Relaxed structures: I-42d MgSiAs2(001) on Pm-3m BaSnO3(100)

1 cell of MgSiAs2(001) on 2 of BaSnO3(100), with [100] along [011]; the film is strained by −1.2% and −1.2% in the plane and +1.7% along its normal. The learned potential PET-MAD placed the film on the substrate, for up to three pairs of terminations. DFT then relaxed up to 6 Å on each side of the interface, with the rest of the substrate held and the rest of the film rigid, and the same atoms of each slab alone.

The interface (18 As, 10 Ba, 9 Mg, 30 O, 9 Si and 10 Sn atoms), relaxed in r2SCAN+rVV10:
86
Lattice="4.1233 4.1233 0 -4.1233 4.1233 0 0 0 57.6" pbc="T T F"
O 2.059 2.06 6.75
O 2.059 6.183 6.75
Ba -4.122 4.122 6.874
Ba 0.001 4.122 6.874
O 0 2.06 8.81
O -2.061 4.122 8.81
O 2.062 4.122 8.81
Sn -2.063 6.183 8.789
O 0 6.183 8.81
Sn 2.061 6.183 8.789
O -2.063 2.062 10.859
O 2.061 2.062 10.859
Ba -0.003 4.12 10.888
Ba 4.121 4.12 10.888
Sn -2.062 2.062 12.923
O 0 2.062 12.923
Sn 2.062 2.062 12.923
O -2.062 4.123 12.923
O 2.062 4.123 12.923
O 0 6.185 12.923
Ba 0 0 14.984
O -2.062 2.062 14.984
O 2.062 2.062 14.984
Ba 0 4.123 14.984
Sn -2.062 2.062 17.046
O 0 2.062 17.046
Sn 2.062 2.062 17.046
O -2.062 4.123 17.046
O 2.062 4.123 17.046
O 0 6.185 17.046
Ba 0 0 19.108
O -2.062 2.062 19.108
O 2.062 2.062 19.108
Ba 0 4.123 19.108
O 2.057 4.126 21.15
O -0.001 6.178 21.097
O 0 2.076 21.21
O -2.055 4.127 21.179
Sn -2.053 6.19 21.174
Sn 2.052 6.185 21.177
Ba -0.001 8.237 23.069
O -1.938 6.231 23.245
O 1.935 6.168 23.243
Ba -0.002 4.13 23.274
O -0.002 1.874 24.989
O -2.216 4.148 25.246
Sn 2.047 2.08 25.344
Sn -2.034 2.085 25.357
O 2.247 4.159 25.366
O 0.011 6.353 25.455
Mg -4.086 4.136 26.15
Si -1.038 2.756 27.846
As 1.301 2.523 27.905
As -0.109 0.621 28.778
As -0.802 4.652 29.118
Mg 1.584 4.509 30.107
Si -2.592 4.604 30.567
As 1.332 6.706 31.719
As 1.6 2.483 31.788
Mg -0.588 2.522 33.121
Si -0.589 6.646 33.124
As 3.388 4.44 34.478
As -0.44 4.726 34.476
Mg -2.649 4.582 35.829
Si 1.472 4.584 35.836
As 1.329 2.664 37.189
As 1.619 6.501 37.19
Si -0.589 2.522 38.547
Mg -0.588 6.645 38.544
As -0.44 0.603 39.899
As -0.735 4.44 39.901
Si -2.651 4.584 41.259
Mg 1.474 4.582 41.252
As 1.619 2.377 42.613
As 1.329 6.787 42.612
Mg -0.588 2.522 43.967
Si -0.589 6.646 43.97
As 3.397 4.45 45.293
As -0.483 4.726 45.347
Si 1.487 4.576 46.629
Mg -2.709 4.633 46.743
As 1.589 6.48 48.014
As 1.385 2.738 48.129
Si -0.684 3.104 49.193
Mg -0.514 6.249 49.52
As -1.351 4.272 50.916

The strained slab of I-42d MgSiAs2(001) alone (18 As, 9 Mg and 9 Si atoms), relaxed in r2SCAN+rVV10:
36
Lattice="4.1233 4.1233 0 -4.1233 4.1233 0 0 0 38.4" pbc="T T F"
As 1.217 3.446 6.902
Mg -0.91 6.57 8.16
Si 0.022 2.682 8.562
As -0.312 0.579 9.585
As -0.731 4.519 9.757
Mg 1.577 4.67 10.968
Si -2.637 4.605 11.125
As 1.647 2.459 12.398
As 1.372 6.808 12.446
Mg -0.554 2.559 13.778
Si -0.554 6.683 13.781
As 3.423 4.477 15.135
As -0.406 4.763 15.132
Mg -2.615 4.619 16.485
Si 1.507 4.621 16.493
As 1.363 2.701 17.846
As 1.653 6.538 17.846
Si -0.554 2.559 19.204
Mg -0.554 6.682 19.201
As -0.406 0.64 20.555
As -0.701 4.477 20.558
Si -2.616 4.621 21.916
Mg 1.509 4.619 21.909
As 1.653 2.414 23.269
As 1.363 6.824 23.269
Mg -0.554 2.559 24.624
Si -0.554 6.683 24.627
As 3.432 4.487 25.95
As -0.449 4.763 26.004
Si 1.521 4.613 27.285
Mg -2.675 4.67 27.4
As 1.624 6.517 28.67
As 1.42 2.775 28.785
Si -0.65 3.141 29.85
Mg -0.479 6.286 30.177
As -1.317 4.309 31.573

The interface (18 As, 10 Ba, 9 Mg, 30 O, 9 Si and 10 Sn atoms), relaxed in r2SCAN+rVV10:
86
Lattice="4.1233 4.1233 0 -4.1233 4.1233 0 0 0 57.6" pbc="T T F"
O -0.001 2.059 6.662
Sn 2.06 2.06 6.68
O -2.059 4.122 6.662
O 2.064 4.122 6.662
O -0.001 6.182 6.662
Sn 2.06 6.184 6.68
Ba -0.002 4.12 8.653
O -2.062 6.184 8.707
O 2.062 6.184 8.707
Ba -0.002 8.243 8.653
O 0.001 2.061 10.763
O -2.059 4.122 10.763
O 2.064 4.122 10.763
Sn -2.061 6.183 10.768
O 0.001 6.184 10.763
Sn 2.062 6.183 10.768
Ba 0 0 12.823
O -2.062 2.062 12.823
O 2.062 2.062 12.823
Ba 0 4.123 12.823
Sn -2.062 2.062 14.885
O 0 2.062 14.885
Sn 2.062 2.062 14.885
O -2.062 4.123 14.885
O 2.062 4.123 14.885
O 0 6.185 14.885
Ba 0 0 16.946
O -2.062 2.062 16.946
O 2.062 2.062 16.946
Ba 0 4.123 16.946
Sn -2.062 2.062 19.008
O 0 2.062 19.008
Sn 2.062 2.062 19.008
O -2.062 4.123 19.008
O 2.062 4.123 19.008
O 0 6.185 19.008
Ba -4.122 4.123 21.032
Ba -0.002 4.128 21.039
O 2.083 2.12 21.088
O 2.039 6.14 21.069
O -2.064 4.136 23.035
Sn -2.046 2.063 23.092
O 0.006 2.059 23.101
Sn 2.049 2.063 23.172
O -0.006 6.168 23.195
O 2.069 4.129 23.259
O -1.991 2.371 25.105
Ba -4.034 4.044 25.095
Ba -0.032 4.133 25.153
O 1.959 1.979 25.317
As 2.328 5.657 26.873
Mg 1.917 2.168 27.368
Si 0.431 6.166 28.092
As -3.212 4.158 29.017
As 1.176 4.134 29.181
Mg -1.062 4.197 30.484
Si 3.153 4.296 30.464
As -1.101 6.458 31.794
As -0.862 2.037 31.871
Si 1.084 2.196 33.177
Mg 1.085 6.319 33.173
As 0.938 4.114 34.531
As -2.891 4.4 34.528
Si -0.978 4.258 35.888
Mg 3.147 4.256 35.881
As -1.122 2.338 37.241
As -0.832 6.175 37.242
Mg 1.085 2.196 38.597
Si 1.084 6.32 38.6
As -3.186 4.114 39.954
As 1.233 4.4 39.951
Mg -0.976 4.256 41.304
Si 3.145 4.258 41.312
As -0.832 2.051 42.665
As -1.122 6.461 42.665
Si 1.084 2.196 44.023
Mg 1.085 6.319 44.02
As 0.947 4.124 45.345
As -2.934 4.4 45.4
Si -0.964 4.25 46.681
Mg 3.087 4.307 46.796
As -0.861 6.154 48.066
As -1.065 2.412 48.181
Si 0.988 6.901 49.246
Mg 1.159 1.8 49.572
As -3.802 3.946 50.969
